Relaxed structures: Pmmn Cu3Al(100) on Im-3m K(110)

5 cells of Cu3Al(100) on 6 of K(110), with [010] along [001]; the film is strained by +4.1% and +0.1% in the plane and −1.0% along its normal. The learned potential PET-MAD placed the film on the substrate, for up to three pairs of terminations. DFT then relaxed up to 6 Å on each side of the interface, with the rest of the substrate held and the rest of the film rigid, and the same atoms of each slab alone.

The interface (30 Al, 90 Cu and 24 K atoms), relaxed in r2SCAN+rVV10:
144
Lattice="3.0623 4.3307 0 -18.3737 12.9921 0 0 0 38.4" pbc="T T F"
K -3.061 2.164 6.953
K 1.532 2.164 6.953
K -9.186 6.495 6.953
K -4.592 6.495 6.953
K -15.31 10.825 6.953
K -10.717 10.825 6.953
K 0 0 10.697
K -6.125 4.331 10.697
K -1.531 4.331 10.697
K -12.249 8.661 10.697
K -7.656 8.661 10.697
K -13.78 12.992 10.697
K 1.422 2.261 14.344
K -0.117 6.537 14.381
K -4.722 6.639 14.405
K -15.473 10.953 14.449
K -6.34 10.978 14.433
K -10.893 11.056 14.388
K -18.28 13.068 18.103
K -1.253 3.92 18.245
K -5.419 4.124 18.21
K -7.334 8.271 18.315
K -11.887 8.968 18.25
K -13.914 12.979 18.291
Cu -0.964 1.36 21.099
Cu 0.58 3.521 21.099
Al -0.488 5.927 21.078
Cu -3.107 6.125 21.074
Cu -5.729 6.33 21.123
Cu -8.327 6.534 21.116
Al -4.208 8.484 21.115
Cu -9.402 8.928 21.129
Al -7.847 11.086 21.075
Cu -10.459 11.311 21.093
Cu -13.054 11.514 21.143
Cu -15.676 11.733 21.097
Al -11.524 13.687 21.07
Cu -16.743 14.125 21.115
Cu -2.058 3.757 21.192
Cu -4.635 3.953 21.172
Cu -6.784 8.722 21.214
Cu -11.997 9.141 21.212
Cu -14.132 13.921 21.183
Al -15.202 16.263 21.169
Cu 0.285 0.457 23.184
Cu 1.824 2.622 23.194
Al -0.761 2.836 23.154
Cu -3.382 3.046 23.202
Cu 0.763 5.002 23.177
Cu -1.832 5.255 23.178
Al -4.429 5.452 23.158
Cu -7.06 5.646 23.18
Cu -2.916 7.604 23.189
Cu -5.518 7.822 23.2
Al -8.135 8.021 23.174
Cu -10.733 8.239 23.191
Cu -6.592 10.208 23.209
Cu -9.19 10.431 23.169
Al -11.782 10.644 23.181
Cu -14.412 10.839 23.169
Cu -10.277 12.793 23.199
Cu -12.866 13.023 23.179
Al -15.483 13.217 23.161
Cu -13.933 15.396 23.218
Cu -0.962 1.353 25.225
Cu 0.569 3.516 25.227
Cu -2.041 3.747 25.229
Cu -4.634 3.951 25.227
Al -0.5 5.896 25.238
Cu -3.102 6.113 25.229
Cu -5.723 6.334 25.233
Cu -8.309 6.543 25.235
Al -4.178 8.494 25.237
Cu -6.783 8.707 25.233
Cu -9.399 8.942 25.231
Cu -11.988 9.144 25.23
Al -7.857 11.093 25.239
Cu -10.451 11.308 25.234
Cu -13.075 11.534 25.23
Cu -15.655 11.741 25.233
Al -11.533 13.693 25.234
Cu -14.133 13.899 25.23
Cu -16.748 14.131 25.236
Al -15.205 16.293 25.238
Cu 0.28 0.465 27.287
Cu 1.814 2.639 27.29
Al -0.779 2.845 27.289
Cu -3.395 3.064 27.287
Cu 0.744 5.015 27.29
Cu -1.861 5.237 27.29
Al -4.454 5.443 27.289
Cu -7.07 5.662 27.287
Cu -2.93 7.613 27.29
Cu -5.535 7.835 27.29
Al -8.129 8.041 27.289
Cu -10.745 8.261 27.287
Cu -6.605 10.212 27.29
Cu -9.21 10.434 27.29
Al -11.803 10.64 27.289
Cu -14.419 10.859 27.287
Cu -10.28 12.81 27.29
Cu -12.885 13.032 27.29
Al -15.478 13.238 27.289
Cu -13.954 15.409 27.29
Cu -0.956 1.359 29.333
Cu 0.561 3.505 29.335
Cu -2.035 3.727 29.328
Cu -4.631 3.957 29.333
Al -0.511 5.902 29.347
Cu -3.114 6.104 29.335
Cu -5.71 6.326 29.328
Cu -8.306 6.556 29.333
Al -4.185 8.5 29.347
Cu -6.789 8.702 29.335
Cu -9.385 8.924 29.328
Cu -11.98 9.154 29.333
Al -7.86 11.099 29.347
Cu -10.463 11.3 29.335
Cu -13.059 11.523 29.328
Cu -15.655 11.753 29.333
Al -11.535 13.697 29.347
Cu -14.138 13.899 29.335
Cu -16.734 14.121 29.328
Al -15.21 16.296 29.347
Cu 0.302 0.464 31.379
Cu 1.827 2.623 31.379
Cu -3.373 3.062 31.379
Cu 0.755 5.008 31.368
Cu -1.847 5.222 31.379
Cu -7.048 5.66 31.379
Cu -2.92 7.606 31.368
Cu -5.522 7.82 31.379
Cu -10.722 8.259 31.379
Cu -6.594 10.205 31.368
Cu -9.197 10.419 31.379
Cu -14.397 10.857 31.379
Cu -10.269 12.803 31.368
Cu -12.872 13.017 31.379
Cu -13.944 15.402 31.368
Al -0.777 2.843 31.46
Al -4.451 5.441 31.46
Al -8.126 8.04 31.46
Al -11.801 10.638 31.46
Al -15.476 13.236 31.46

The strained slab of Pmmn Cu3Al(100) alone (30 Al and 90 Cu atoms), relaxed in r2SCAN+rVV10:
120
Lattice="3.0623 4.3307 0 -18.3737 12.9921 0 0 0 24" pbc="T T F"
Al -0.501 5.898 6.807
Al -4.176 8.496 6.807
Al -7.85 11.095 6.807
Al -11.525 13.694 6.807
Al -15.199 16.293 6.806
Cu -0.974 1.353 6.883
Cu 0.565 3.529 6.883
Cu -2.043 3.741 6.9
Cu -4.649 3.952 6.883
Cu -3.111 6.127 6.883
Cu -5.718 6.339 6.9
Cu -8.323 6.55 6.883
Cu -6.785 8.725 6.883
Cu -9.393 8.938 6.9
Cu -11.998 9.148 6.883
Cu -10.46 11.324 6.883
Cu -13.067 11.537 6.9
Cu -15.672 11.747 6.883
Cu -14.134 13.923 6.883
Cu -16.742 14.135 6.9
Cu 0.289 0.447 8.914
Cu 1.84 2.641 8.914
Al -0.763 2.836 8.911
Cu -3.386 3.045 8.914
Cu 0.757 5.009 8.936
Cu -1.835 5.239 8.915
Al -4.438 5.434 8.912
Cu -7.061 5.644 8.915
Cu -2.918 7.607 8.936
Cu -5.51 7.837 8.914
Al -8.113 8.033 8.912
Cu -10.736 8.242 8.914
Cu -6.592 10.205 8.936
Cu -9.185 10.436 8.914
Al -11.787 10.631 8.912
Cu -14.41 10.84 8.915
Cu -10.267 12.804 8.936
Cu -12.859 13.034 8.915
Al -15.461 13.23 8.912
Cu -13.941 15.403 8.936
Cu -0.952 1.349 10.968
Cu 0.577 3.509 10.968
Cu -2.041 3.74 10.963
Cu -4.627 3.947 10.968
Al -0.5 5.897 10.971
Cu -3.098 6.108 10.968
Cu -5.716 6.338 10.963
Cu -8.302 6.545 10.968
Al -4.175 8.495 10.971
Cu -6.773 8.706 10.968
Cu -9.391 8.937 10.963
Cu -11.976 9.144 10.968
Al -7.849 11.093 10.971
Cu -10.448 11.305 10.968
Cu -13.065 11.535 10.963
Cu -15.651 11.742 10.968
Al -11.524 13.692 10.971
Cu -14.122 13.904 10.968
Cu -16.74 14.134 10.963
Al -15.198 16.291 10.971
Cu 0.286 0.465 13.023
Cu 1.82 2.638 13.026
Al -0.773 2.844 13.025
Cu -3.389 3.063 13.023
Cu 0.751 5.014 13.026
Cu -1.855 5.236 13.026
Al -4.448 5.442 13.025
Cu -7.064 5.661 13.023
Cu -2.924 7.612 13.026
Cu -5.529 7.834 13.026
Al -8.122 8.04 13.025
Cu -10.738 8.26 13.023
Cu -6.599 10.211 13.026
Cu -9.204 10.433 13.026
Al -11.797 10.639 13.025
Cu -14.413 10.858 13.023
Cu -10.274 12.809 13.026
Cu -12.879 13.031 13.026
Al -15.472 13.237 13.025
Cu -13.948 15.408 13.026
Cu -0.95 1.358 15.068
Cu 0.567 3.504 15.07
Cu -2.029 3.727 15.064
Cu -4.625 3.956 15.068
Al -0.504 5.901 15.083
Cu -3.108 6.103 15.07
Cu -5.704 6.325 15.064
Cu -8.299 6.555 15.068
Al -4.179 8.499 15.083
Cu -6.783 8.701 15.07
Cu -9.378 8.923 15.064
Cu -11.974 9.153 15.068
Al -7.854 11.098 15.083
Cu -10.457 11.3 15.07
Cu -13.053 11.522 15.064
Cu -15.649 11.752 15.068
Al -11.529 13.696 15.083
Cu -14.132 13.898 15.07
Cu -16.728 14.12 15.064
Al -15.203 16.295 15.083
Cu 0.308 0.463 17.115
Cu 1.834 2.622 17.115
Cu -3.367 3.061 17.115
Cu 0.761 5.007 17.104
Cu -1.841 5.221 17.115
Cu -7.042 5.66 17.115
Cu -2.913 7.606 17.104
Cu -5.516 7.819 17.115
Cu -10.716 8.258 17.115
Cu -6.588 10.204 17.104
Cu -9.191 10.418 17.115
Cu -14.391 10.857 17.115
Cu -10.263 12.802 17.104
Cu -12.865 13.016 17.115
Cu -13.938 15.401 17.104
Al -0.77 2.842 17.196
Al -4.445 5.44 17.196
Al -8.12 8.039 17.196
Al -11.794 10.637 17.196
Al -15.469 13.236 17.196
